Relaxed structures from a DFT study of an O vacancy near the interface of Al2O3 on Al0.25Ga0.75N(0001)

They can include metastable forms and reference structures, such as a clean host or a free molecule. Learned potentials proposed many of the starting structures, and made any amorphous part.

A periodic cell (Al71Ga56H4N75O78, charge +2), relaxed in r2SCAN:
284
Lattice="11.4785 0 0 -0.4415 11.47 0 -0.3357 -0.4538 23.5157" pbc="T T T"
N 5.64 3.216 0.121
N 2.602 4.022 0.091
N 11.008 4.805 0.138
N 7.907 5.523 0.084
N 0.831 10.138 0.063
N 0.39 1.709 0.211
N 8.764 2.416 0.185
N 4.745 6.336 0.204
N 6.949 8.635 0.179
N 3.971 9.38 0.225
N 6.561 0.199 0.331
N 1.77 7.11 0.266
N 10.086 7.866 0.316
N 9.145 10.938 0.361
Ga 2.203 2.219 0.738
Al 5.208 1.478 0.768
Ga 10.515 3.023 0.787
Ga 7.434 3.756 0.76
Ga 4.359 4.522 0.806
Ga 1.276 5.279 0.81
Ga 9.632 6.029 0.832
Ga 6.583 6.801 0.784
Al 3.515 7.62 0.842
Ga 2.593 10.669 0.756
Ga 10.983 11.368 0.836
Al 8.311 0.735 0.912
Ga 0.39 8.383 0.856
Ga 8.7 9.103 0.913
Al 5.689 9.867 0.865
N 5.182 1.407 2.688
N 2.168 2.187 2.702
N 10.531 2.981 2.728
N 7.42 3.741 2.722
N 4.332 4.509 2.742
N 6.542 6.811 2.735
N 3.413 7.58 2.725
N 5.672 9.904 2.748
N 2.567 10.691 2.711
N 8.251 0.693 2.782
N 1.264 5.315 2.756
N 9.635 6.026 2.775
N 0.412 8.32 2.791
N 8.739 9.095 2.825
N 10.962 11.384 2.768
Ga 5.652 3.207 3.342
Al 6.513 0.189 3.36
Al 3.452 0.946 3.351
Ga 0.378 1.708 3.373
Ga 8.752 2.479 3.384
Ga 2.562 3.989 3.361
Ga 10.97 4.758 3.396
Ga 7.851 5.523 3.379
Ga 4.768 6.307 3.363
Al 1.7 7.058 3.377
Ga 10.087 7.818 3.397
Ga 6.962 8.59 3.416
Ga 3.881 9.38 3.353
Ga 0.824 10.126 3.402
Ga 9.173 10.896 3.409
N 6.515 0.172 5.255
N 3.4 0.891 5.26
N 0.305 1.717 5.325
N 8.776 2.47 5.332
N 5.64 3.21 5.291
N 2.54 3.973 5.307
N 7.808 5.541 5.326
N 4.793 6.312 5.316
N 1.665 7.031 5.274
N 10.034 7.831 5.344
N 3.838 9.382 5.301
N 0.825 10.118 5.345
N 10.925 4.702 5.353
N 6.983 8.553 5.365
N 9.164 10.83 5.358
Ga 8.277 0.673 5.941
Ga 5.171 1.423 5.911
Ga 2.091 2.184 5.948
Ga 7.409 3.728 5.931
Ga 4.316 4.504 5.899
Ga 9.6 6.019 5.935
Al 6.524 6.797 5.925
Ga 3.425 7.576 5.922
Ga 0.346 8.317 5.942
Al 8.727 9.074 5.937
Ga 5.628 9.859 5.927
Al 2.548 10.622 5.927
Ga 11.383 -0.095 5.96
Al 10.493 2.952 5.959
Ga 1.218 5.254 5.957
N 4.248 4.477 7.839
N 6.514 6.777 7.815
N 8.731 9.067 7.832
N 2.554 10.578 7.823
N -0.081 -0.082 7.918
N 8.261 0.686 7.903
N 5.141 1.425 7.861
N 2.029 2.204 7.923
N 10.459 2.886 7.87
N 7.411 3.677 7.883
N 1.23 5.21 7.934
N 9.59 5.988 7.88
N 3.415 7.602 7.876
N 0.331 8.288 7.893
N 5.569 9.849 7.878
Ga 5.602 3.216 8.446
Ga 4.734 6.278 8.426
Ga 6.943 8.584 8.447
Ga 6.476 0.167 8.512
Ga 3.372 0.894 8.491
Al 0.29 1.664 8.519
Al 8.709 2.429 8.484
Al 2.547 3.946 8.466
Ga 10.886 4.697 8.5
Ga 7.813 5.487 8.488
Ga 1.666 7.033 8.518
Ga 10.038 7.769 8.506
Al 3.839 9.351 8.48
Ga 0.795 10.069 8.522
Ga 9.167 10.853 8.489
N 4.726 6.245 10.35
N 8.701 2.439 10.39
N 5.548 3.24 10.388
N 2.605 3.938 10.375
N 6.911 8.637 10.388
N 3.831 9.376 10.384
N 9.167 10.829 10.436
N 6.416 0.165 10.483
N 3.321 0.848 10.455
N 0.222 1.645 10.461
N 10.844 4.658 10.479
N 7.769 5.471 10.452
N 1.672 6.998 10.509
N 10.031 7.715 10.463
N 0.828 10.008 10.492
Ga 1.203 5.163 10.872
Ga 5.068 1.479 11.02
Ga 2.018 2.177 10.984
Al 10.394 2.901 11.029
Ga 7.317 3.662 10.985
Al 4.317 4.527 10.981
Ga 6.466 6.812 10.968
Ga 3.477 7.568 11.012
Ga 8.711 9.055 10.998
Al 5.577 9.852 10.99
Ga 8.237 0.629 11.067
Ga 0.307 8.222 11.136
Al 2.53 10.567 11.099
Ga -0.547 11.246 11.113
Ga 9.509 5.957 11.151
H 8.326 0.597 12.596
O 4.642 4.764 12.748
O 1.151 4.92 12.709
O 5.377 9.782 12.732
O 4.559 2.051 12.787
O 6.577 7.215 12.757
O 3.871 7.452 12.832
O 9.015 8.872 12.837
O 1.676 2.251 12.883
O 10.287 3.011 12.885
O 7.133 3.223 12.874
O -0.302 10.609 12.91
O 2.598 10.769 12.912
O 8.982 5.989 13.018
O 0.156 7.803 13.069
Al 5.442 3.41 13.647
Al 0.478 3.476 13.594
Al 8.12 7.556 13.57
Al 8.664 2.848 13.711
Al 5.347 8.206 13.744
Al 3.943 6 13.83
Al 0.834 6.313 13.753
Al 4.233 10.67 13.793
Al 3.132 2.019 13.853
Al 10.52 9.173 13.88
Al 1.032 11.077 14.094
O 5.592 0.465 14.551
O 8.594 1.28 14.585
O -0.332 5.257 14.609
O 3.54 3.471 14.7
Al 9.444 5.588 14.733
O 2.364 6.179 14.66
O 6.906 8.372 14.828
O 0.243 0.72 14.881
O 4.265 9.281 14.882
O 2.843 0.641 14.984
O 8.549 4.036 15.038
O 5.121 6.609 15
O 9.398 7.399 15.022
O 0.649 9.611 15.097
O 9.327 10.086 15.128
Al 10.029 0.352 15.207
Al 7.043 0.759 15.339
O 0.725 3.227 15.327
O 5.856 3.687 15.395
Al 7.883 9.379 15.912
Al 4.234 3.715 16.275
Al -0.051 4.627 16.349
Al 6.318 7.028 16.321
Al 0.439 1.783 16.371
Al 7.36 3.721 16.446
Al 2.396 6.311 16.427
O 7.11 10.885 16.463
Al 3.944 9.084 16.556
Al 3.256 0.668 16.71
O 10.218 1.216 16.726
O 9.733 5.562 16.733
O 2.463 8.081 16.701
Al 0.916 9.058 16.745
O 6.947 1.859 16.753
Al 9.584 7.344 16.929
O 0.815 5.976 16.953
O 7.892 7.967 17.029
O 3.906 2.226 17.212
O 3.45 5.086 17.202
O 6.616 5.361 17.215
O 5.204 8.057 17.287
O 10.732 8.695 17.252
O 3.777 10.727 17.284
O 1.592 0.83 17.434
O -0.094 3.254 17.543
O 8.585 3.626 17.811
Al 7.258 0.527 17.881
Al 9.729 2.315 18.015
O 1.525 9.742 18.334
Al 9.113 5.2 18.577
O 8.597 1.095 18.779
O 9.744 7.011 18.806
Al 1.531 -0.125 19.036
Al 3.694 2.435 19.023
Al 6.077 4.911 18.955
Al 5.039 7.748 19.025
Al 10.269 9.157 18.951
O 5.885 10.942 19.009
O 2.241 3.533 19.171
O 5.087 3.475 19.178
Al 3.046 5.232 19.191
O 8.697 10.007 19.211
Al 4.084 10.672 19.209
O -0.596 10.858 19.157
Al 0.39 3.367 19.343
O 4.707 6.066 19.297
O 1.77 6.553 19.337
O 3.711 8.859 19.308
O 3.366 0.642 19.353
O 10.741 4.796 19.415
O 10.806 1.939 19.471
Al 1.93 8.365 19.525
Al 9.941 0.342 19.64
O 7.658 5.179 19.699
Al -0.138 6.521 19.654
Al 7.078 9.812 19.736
O 6.494 8.202 19.804
O 0.103 8.358 19.913
O 1.629 -0.287 20.971
O 3.135 5.065 21.116
O 0.645 3.569 21.202
O 3.994 10.627 21.151
O 9.389 0.546 21.344
O 6.773 2.001 21.257
O 3.632 2.308 21.264
O 2.039 8.644 21.334
O 10.81 6.254 21.417
O 9.013 3.756 21.492
O 5.84 4.707 21.5
O 7.227 9.809 21.511
Al 3.216 0.446 21.562
Al 7.659 5.086 21.569
O 8.03 6.922 21.614
O 4.841 7.621 21.567
O 10.057 9.226 21.614
Al 0.488 9.578 21.648
Al 5.409 2.919 21.726
Al 2.337 3.612 21.737
Al 6.655 8.088 21.75
Al 8.4 2.049 21.812
Al 10.659 4.451 21.761
Al 4.516 5.867 21.859
Al 3.676 8.988 21.875
Al 9.668 7.472 22.005
Al 8.78 10.415 22.071
H 0.032 1.229 22.705
H 6.269 -0.266 22.822
H 1.393 6.679 22.761
N 3.19 0.504 23.502

A periodic cell (Al71Ga56H4N75O78, charge +2), relaxed in HSE06:
284
Lattice="11.4785 0 0 -0.4415 11.47 0 -0.3357 -0.4538 23.5157" pbc="T T T"
N 3.499 0.931 0.031
N 5.607 3.216 0.043
N 2.568 4.016 0.12
N 10.993 4.811 0.149
N 7.892 5.524 0.078
N 0.816 10.141 0.092
N 0.376 1.708 0.229
N 8.761 2.417 0.2
N 4.734 6.328 0.188
N 6.932 8.627 0.172
N 3.95 9.374 0.218
N 6.549 0.197 0.325
N 1.754 7.11 0.273
N 10.072 7.867 0.311
N 9.129 10.934 0.358
Al 5.196 1.487 0.745
Ga 7.394 3.747 0.717
Ga 2.189 2.213 0.761
Ga 10.507 3.027 0.799
Ga 4.347 4.508 0.777
Ga 1.262 5.282 0.822
Ga 9.614 6.029 0.83
Ga 6.564 6.795 0.774
Al 3.506 7.61 0.836
Ga 2.583 10.655 0.786
Ga 10.963 11.371 0.848
Al 8.297 0.734 0.911
Ga 0.376 8.38 0.862
Ga 8.683 9.1 0.908
Al 5.672 9.865 0.853
N 5.18 1.411 2.676
N 2.164 2.185 2.719
N 10.53 2.983 2.737
N 7.41 3.74 2.698
N 4.331 4.506 2.726
N 6.536 6.811 2.727
N 3.412 7.579 2.723
N 5.665 9.902 2.739
N 2.564 10.685 2.732
N 8.248 0.691 2.781
N 1.26 5.316 2.765
N 9.63 6.027 2.773
N 0.406 8.321 2.796
N 8.734 9.095 2.82
N 10.956 11.384 2.778
Al 6.507 0.189 3.347
Ga 5.649 3.208 3.332
Al 3.454 0.945 3.352
Ga 0.376 1.708 3.38
Ga 8.744 2.484 3.37
Ga 2.566 3.991 3.359
Ga 10.968 4.762 3.395
Ga 7.844 5.519 3.362
Ga 4.765 6.301 3.35
Al 1.698 7.059 3.377
Ga 10.082 7.818 3.394
Ga 6.957 8.59 3.407
Ga 3.881 9.377 3.356
Ga 0.821 10.126 3.411
Ga 9.168 10.893 3.407
N 6.52 0.17 5.248
N 3.41 0.894 5.264
N 0.319 1.719 5.33
N 8.784 2.471 5.324
N 5.648 3.209 5.285
N 2.552 3.975 5.306
N 10.936 4.706 5.35
N 7.816 5.54 5.314
N 4.799 6.312 5.307
N 1.673 7.035 5.273
N 10.042 7.834 5.34
N 3.846 9.383 5.303
N 6.988 8.559 5.358
N 0.833 10.123 5.352
N 9.174 10.833 5.357
Ga 8.282 0.673 5.927
Ga 5.18 1.422 5.908
Ga 2.105 2.189 5.949
Al 10.506 2.955 5.946
Ga 7.417 3.729 5.918
Ga 4.327 4.505 5.894
Ga 9.609 6.021 5.921
Al 6.533 6.8 5.908
Ga 3.434 7.578 5.914
Ga 0.356 8.32 5.938
Al 8.735 9.076 5.929
Ga 5.634 9.862 5.928
Al 2.56 10.626 5.929
Ga -0.086 -0.088 5.962
Ga 1.232 5.255 5.95
N 4.272 4.48 7.836
N 6.532 6.783 7.797
N 8.748 9.072 7.825
N 2.574 10.588 7.83
N -0.059 -0.07 7.921
N 8.273 0.684 7.89
N 5.158 1.424 7.862
N 2.06 2.212 7.928
N 10.491 2.891 7.856
N 7.431 3.678 7.872
N 1.254 5.215 7.929
N 9.616 5.992 7.866
N 3.431 7.604 7.866
N 0.351 8.296 7.889
N 5.581 9.853 7.885
Al 8.742 2.427 8.447
Ga 5.621 3.213 8.435
Ga 4.754 6.286 8.411
Ga 6.961 8.587 8.433
Ga 6.491 0.171 8.518
Ga 3.395 0.901 8.51
Al 0.325 1.677 8.516
Al 2.572 3.957 8.47
Ga 10.913 4.701 8.486
Ga 7.837 5.497 8.454
Ga 1.687 7.039 8.51
Ga 10.058 7.773 8.489
Al 3.847 9.347 8.483
Ga 0.817 10.076 8.517
Ga 9.186 10.861 8.473
N 8.761 2.433 10.338
N 4.761 6.257 10.329
N 5.589 3.233 10.38
N 2.642 3.962 10.384
N 7.806 5.483 10.413
N 10.057 7.723 10.448
N 6.94 8.639 10.377
N 3.829 9.358 10.389
N 9.201 10.838 10.42
N 6.436 0.166 10.504
N 3.351 0.861 10.488
N 0.28 1.669 10.467
N 10.882 4.667 10.466
N 1.69 7.008 10.498
N 0.853 10.02 10.488
Ga 7.388 3.664 10.89
Ga 1.233 5.182 10.88
Ga 6.499 6.808 10.947
Ga 8.274 0.641 11.04
Ga 2.067 2.21 11.026
Al 10.437 2.913 11.008
Al 4.371 4.541 10.964
Ga 3.493 7.536 11.043
Ga 8.742 9.066 10.975
Al 5.584 9.838 10.962
Ga -0.07 -0.191 11.079
Ga 5.09 1.491 11.059
Ga 9.541 5.959 11.125
Ga 0.332 8.234 11.11
Al 2.55 10.573 11.122
H 8.411 0.65 12.571
O 4.763 4.755 12.707
O 1.159 5.011 12.728
O 6.612 7.205 12.744
O 5.307 9.673 12.683
O 7.292 3.22 12.753
O 9.07 8.893 12.823
O 4.604 2.129 12.859
O 1.778 2.414 12.928
O 10.345 3.028 12.867
O 3.845 7.263 12.863
O -0.235 10.729 12.889
O 9.02 6.003 12.982
O 2.617 10.782 12.95
O 0.182 7.884 13.079
Al 5.673 3.429 13.497
Al 8.162 7.56 13.522
Al 0.49 3.558 13.6
Al 8.738 2.823 13.698
Al 5.274 8.105 13.654
Al 0.835 6.388 13.787
Al 10.612 9.298 13.798
Al 4.251 10.599 13.781
Al 3.213 2.332 13.976
Al 3.9 5.761 13.956
Al 1.552 -0.256 14.096
O 5.689 0.337 14.469
O 8.636 1.258 14.572
O -0.357 5.328 14.62
Al 9.393 5.558 14.722
O 2.321 6.253 14.739
O 3.598 3.88 14.811
O 6.869 8.502 14.758
O 0.286 0.811 14.857
O 4.23 9.203 14.876
O 2.898 0.879 15.01
O 8.576 3.98 15.033
O 5.188 6.557 15
O 9.229 7.35 15.047
O 0.691 9.736 15.1
O 9.425 10.108 15.061
Al 10.092 0.379 15.188
O 5.982 3.472 15.21
Al 7.088 0.685 15.303
O 0.721 3.303 15.331
Al 8.007 9.372 15.82
Al 6.24 7.442 16.114
Al 0.468 1.843 16.366
Al 4.523 3.916 16.417
Al -0.102 4.656 16.358
O 7.215 10.825 16.43
Al 7.304 3.494 16.471
Al 2.295 6.327 16.502
Al 3.834 9.11 16.551
Al 3.3 0.795 16.745
O 10.265 1.205 16.716
O 9.656 5.531 16.726
O 2.369 8.108 16.725
Al 0.852 9.11 16.733
O 6.931 1.711 16.752
Al 9.516 7.299 16.947
O 0.699 6.021 17.015
O 7.797 7.963 16.983
O 10.647 8.704 17.202
O 3.981 2.351 17.281
O 3.362 5.171 17.312
O 5.105 8.078 17.29
O 3.743 10.759 17.253
O 1.614 0.902 17.436
O 6.047 4.49 17.399
O -0.106 3.265 17.543
O 8.587 3.568 17.779
Al 7.3 0.408 17.862
Al 9.744 2.283 18
O 1.473 9.761 18.327
Al 9.095 5.132 18.573
O 8.607 1.053 18.752
O 9.675 6.963 18.77
Al 10.263 9.197 18.913
Al 1.52 -0.103 19.021
Al 4.987 7.676 19.032
O 5.874 10.872 18.982
Al 3.606 2.397 19.079
O -0.616 10.886 19.12
O 2.2 3.535 19.191
Al 5.973 4.668 19.187
Al 2.963 5.25 19.206
O 8.682 9.979 19.215
Al 4.055 10.649 19.201
O 3.325 0.607 19.301
O 3.666 8.829 19.303
Al 0.361 3.369 19.356
O 10.708 4.782 19.413
O 4.679 5.983 19.366
O 1.721 6.56 19.369
O 10.789 1.94 19.473
Al 1.868 8.372 19.516
Al -0.192 6.514 19.616
Al 9.932 0.349 19.656
O 5.03 3.226 19.67
O 7.625 5.129 19.652
Al 7.063 9.752 19.727
O 6.446 8.159 19.795
O 0.042 8.336 19.845
O 1.576 -0.285 20.98
O 3.1 5.027 21.147
O 3.932 10.623 21.142
O 0.6 3.57 21.214
O 6.787 1.973 21.299
O 3.44 2.209 21.325
O 1.975 8.654 21.326
O 9.382 0.539 21.352
O 10.779 6.255 21.397
Al 5.358 2.897 21.546
O 8.999 3.763 21.5
O 5.862 4.753 21.454
O 7.223 9.773 21.495
Al 3.142 0.417 21.625
Al 7.665 5.097 21.569
O 8.023 6.922 21.595
O 4.8 7.623 21.563
O 10.066 9.234 21.625
Al 6.626 8.067 21.747
Al 0.464 9.608 21.692
Al 8.399 2.049 21.836
Al 2.284 3.579 21.767
Al 10.638 4.463 21.774
Al 4.491 5.858 21.836
Al 3.627 8.98 21.862
Al 9.658 7.477 21.999
Al 8.763 10.404 22.067
H 0.021 1.231 22.726
H 6.264 -0.259 22.818
H 1.378 6.675 22.77

A periodic cell (Al71Ga56H4N75O78, charge +2), relaxed in HSE06:
284
Lattice="11.4785 0 0 -0.4415 11.47 0 -0.3357 -0.4538 23.5157" pbc="T T T"
N 3.49 0.92 0.008
N 5.596 3.208 0.029
N 2.562 4.006 0.108
N 7.884 5.516 0.079
N 0.803 10.119 0.074
N 0.368 1.696 0.218
N 8.755 2.413 0.19
N 10.98 4.802 0.155
N 4.726 6.318 0.211
N 6.926 8.614 0.173
N 3.949 9.361 0.228
N 6.543 0.188 0.319
N 1.749 7.099 0.275
N 10.057 7.854 0.322
N 9.117 10.926 0.356
Al 5.187 1.476 0.73
Ga 2.181 2.2 0.747
Ga 7.388 3.741 0.712
Ga 10.501 3.015 0.795
Ga 4.337 4.495 0.779
Ga 1.255 5.273 0.819
Ga 9.602 6.019 0.837
Ga 6.562 6.785 0.783
Al 3.497 7.603 0.847
Ga 2.569 10.643 0.769
Ga 10.957 11.356 0.831
Al 8.291 0.73 0.905
Ga 0.367 8.369 0.86
Ga 8.674 9.096 0.911
Al 5.669 9.857 0.855
N 5.176 1.409 2.663
N 2.161 2.182 2.706
N 10.528 2.979 2.731
N 7.406 3.738 2.691
N 4.327 4.501 2.723
N 6.534 6.809 2.732
N 3.408 7.576 2.728
N 5.664 9.901 2.738
N 2.559 10.682 2.718
N 8.246 0.691 2.774
N 1.259 5.312 2.76
N 9.627 6.023 2.777
N 0.403 8.317 2.794
N 8.731 9.094 2.82
N 10.955 11.38 2.764
Al 6.505 0.19 3.339
Al 3.45 0.942 3.34
Ga 5.646 3.204 3.324
Ga 4.762 6.298 3.349
Ga 3.877 9.378 3.35
Ga 0.375 1.703 3.37
Ga 8.743 2.483 3.362
Ga 2.562 3.986 3.354
Ga 10.967 4.758 3.391
Ga 7.841 5.516 3.363
Al 1.695 7.057 3.377
Ga 10.08 7.817 3.391
Ga 6.956 8.59 3.406
Ga 0.817 10.124 3.403
Ga 9.168 10.894 3.399
N 6.523 0.177 5.237
N 3.411 0.899 5.252
N 0.322 1.722 5.319
N 8.788 2.478 5.313
N 5.649 3.216 5.276
N 2.553 3.978 5.299
N 10.94 4.71 5.344
N 7.819 5.547 5.311
N 4.8 6.318 5.303
N 1.675 7.037 5.273
N 10.047 7.841 5.336
N 3.847 9.388 5.297
N 0.834 10.128 5.345
N 9.18 10.839 5.348
N 6.992 8.566 5.354
Ga 8.288 0.679 5.913
Ga 5.181 1.429 5.894
Ga 2.106 2.194 5.943
Al 10.511 2.959 5.938
Ga 7.42 3.734 5.908
Ga 4.327 4.511 5.885
Ga 1.235 5.258 5.949
Ga 9.615 6.028 5.913
Al 6.534 6.808 5.901
Ga 3.437 7.583 5.914
Ga 0.36 8.327 5.934
Al 8.741 9.085 5.923
Ga 5.636 9.869 5.915
Al 2.561 10.632 5.919
Ga -0.081 -0.081 5.96
N 5.163 1.438 7.844
N 10.502 2.901 7.845
N 4.273 4.496 7.826
N 6.534 6.802 7.789
N 8.759 9.089 7.819
N 2.579 10.598 7.818
N -0.048 -0.056 7.921
N 8.286 0.697 7.871
N 2.065 2.224 7.922
N 7.44 3.693 7.859
N 1.261 5.224 7.928
N 9.63 6.007 7.854
N 3.438 7.615 7.871
N 0.364 8.306 7.886
N 5.588 9.866 7.869
Al 8.754 2.439 8.435
Ga 5.626 3.23 8.414
Ga 7.848 5.518 8.43
Ga 4.763 6.294 8.408
Ga 6.97 8.607 8.422
Ga 6.504 0.188 8.488
Ga 3.4 0.911 8.493
Al 0.332 1.694 8.523
Al 2.578 3.966 8.469
Ga 10.918 4.708 8.482
Ga 1.691 7.045 8.512
Ga 10.07 7.79 8.482
Al 3.857 9.366 8.471
Ga 0.826 10.086 8.516
Ga 9.194 10.879 8.471
N 8.774 2.451 10.319
N 5.595 3.26 10.35
N 4.778 6.268 10.335
N 2.651 3.971 10.387
N 7.823 5.524 10.377
N 10.077 7.75 10.438
N 6.953 8.673 10.368
N 3.848 9.387 10.38
N 9.212 10.867 10.419
N 6.458 0.192 10.457
N 3.365 0.871 10.464
N 0.296 1.694 10.486
N 10.885 4.679 10.456
N 1.706 7.01 10.51
N 0.867 10.033 10.486
Ga 7.402 3.705 10.844
Ga 1.233 5.178 10.889
Ga 6.523 6.84 10.925
Al 5.602 9.885 10.944
Ga 8.281 0.674 11.037
Ga 5.118 1.503 10.998
Ga 2.094 2.214 11.032
Al 10.431 2.931 11.036
Al 4.38 4.549 10.967
Ga 3.512 7.569 11.001
Ga 8.762 9.092 10.967
Ga -0.056 -0.174 11.079
Ga 9.557 5.985 11.096
Ga 0.349 8.247 11.122
Al 2.56 10.596 11.12
H 8.348 0.676 12.575
O 7.302 3.377 12.67
O 4.725 4.744 12.744
O 1.119 4.948 12.733
O 6.649 7.268 12.721
O 5.343 9.802 12.68
O 4.674 2.065 12.791
O 3.924 7.383 12.827
O 9.114 8.923 12.814
O 10.33 3.029 12.892
O 9.063 6.06 12.942
O -0.219 10.738 12.881
O 2.613 10.818 12.95
O 1.873 2.369 12.963
O 0.23 7.877 13.089
Al 5.671 3.38 13.517
Al 8.198 7.604 13.512
Al 0.521 3.451 13.6
Al 5.362 8.235 13.616
Al 8.636 2.896 13.746
Al 0.877 6.353 13.774
Al 10.635 9.322 13.814
Al 4.225 10.627 13.805
Al 4.03 5.946 13.877
Al 3.341 2.159 13.98
Al 1.517 -0.229 14.11
O 8.593 1.315 14.598
O 5.496 0.358 14.665
O -0.322 5.425 14.687
Al 9.441 5.615 14.656
O 2.427 6.149 14.692
O 6.888 8.589 14.727
O 0.236 0.858 14.832
O 4.018 3.562 14.89
O 4.25 9.19 14.854
O 6.532 2.867 14.951
O 5.29 6.579 14.975
O 9.201 7.349 15.048
O 2.833 0.818 15.059
O 8.663 4.09 15.059
O 0.667 9.749 15.1
O 9.425 10.146 15.057
Al 10.027 0.43 15.182
Al 6.899 1.034 15.328
O 0.747 3.333 15.348
Al 7.96 9.521 15.806
Al 6.279 7.527 16.082
Al 0.451 1.849 16.371
Al -0.117 4.687 16.38
O 7.174 10.947 16.396
Al 7.352 3.432 16.477
Al 2.304 6.324 16.461
Al 3.841 9.109 16.529
Al 4.334 3.834 16.614
O 10.253 1.225 16.723
O 2.376 8.102 16.652
Al 0.847 9.1 16.729
Al 3.259 0.742 16.79
O 9.668 5.595 16.821
Al 9.489 7.357 16.936
O 6.82 1.752 16.985
O 0.732 6.035 17.016
O 7.798 8.077 16.965
O 5.973 4.387 17.246
O 10.658 8.705 17.208
O 3.29 5.128 17.321
O 5.106 8.068 17.268
O 3.719 10.724 17.283
O 3.881 2.292 17.401
O 1.566 0.857 17.451
O -0.112 3.28 17.556
O 8.598 3.575 17.785
Al 7.294 0.379 17.892
Al 9.733 2.27 18.026
O 1.476 9.716 18.329
Al 9.099 5.159 18.561
O 8.615 1.035 18.773
O 9.675 7.073 18.828
Al 10.222 9.124 18.941
Al 1.488 -0.153 19.028
Al 4.991 7.65 19.009
O 5.861 10.829 18.999
Al 5.957 4.635 19.086
O -0.638 10.833 19.127
Al 3.563 2.348 19.218
O 2.178 3.535 19.239
Al 2.933 5.243 19.241
O 8.662 9.965 19.233
Al 4.049 10.609 19.209
O 3.292 0.546 19.346
O 4.675 5.947 19.288
O 3.668 8.788 19.303
Al 0.335 3.378 19.365
O 10.691 4.814 19.418
O 1.7 6.555 19.392
O 10.794 1.927 19.486
Al 1.878 8.36 19.54
O 7.581 5.139 19.587
Al 9.931 0.318 19.662
O 5.021 3.233 19.663
Al -0.201 6.536 19.657
Al 7.047 9.717 19.732
O 6.441 8.119 19.792
O 0.059 8.364 19.921
O 1.552 -0.333 20.981
O 3.933 10.588 21.149
O 0.573 3.583 21.223
O 3.103 5.028 21.155
O 6.787 1.974 21.286
O 3.41 2.194 21.274
O 1.994 8.62 21.347
O 9.375 0.524 21.358
O 10.768 6.256 21.423
Al 5.377 2.913 21.546
O 8.979 3.77 21.48
O 5.853 4.75 21.474
O 7.195 9.75 21.501
Al 3.122 0.375 21.598
Al 7.643 5.088 21.556
O 8.007 6.896 21.589
O 4.797 7.591 21.565
O 10.021 9.209 21.633
Al 6.613 8.043 21.75
Al 0.441 9.548 21.658
Al 8.398 2.039 21.825
Al 2.262 3.579 21.757
Al 10.616 4.468 21.79
Al 4.489 5.843 21.874
Al 3.634 8.954 21.878
Al 9.63 7.465 22.014
Al 8.736 10.389 22.066
H 0.009 1.218 22.715
H 6.258 -0.277 22.812
H 1.38 6.672 22.772
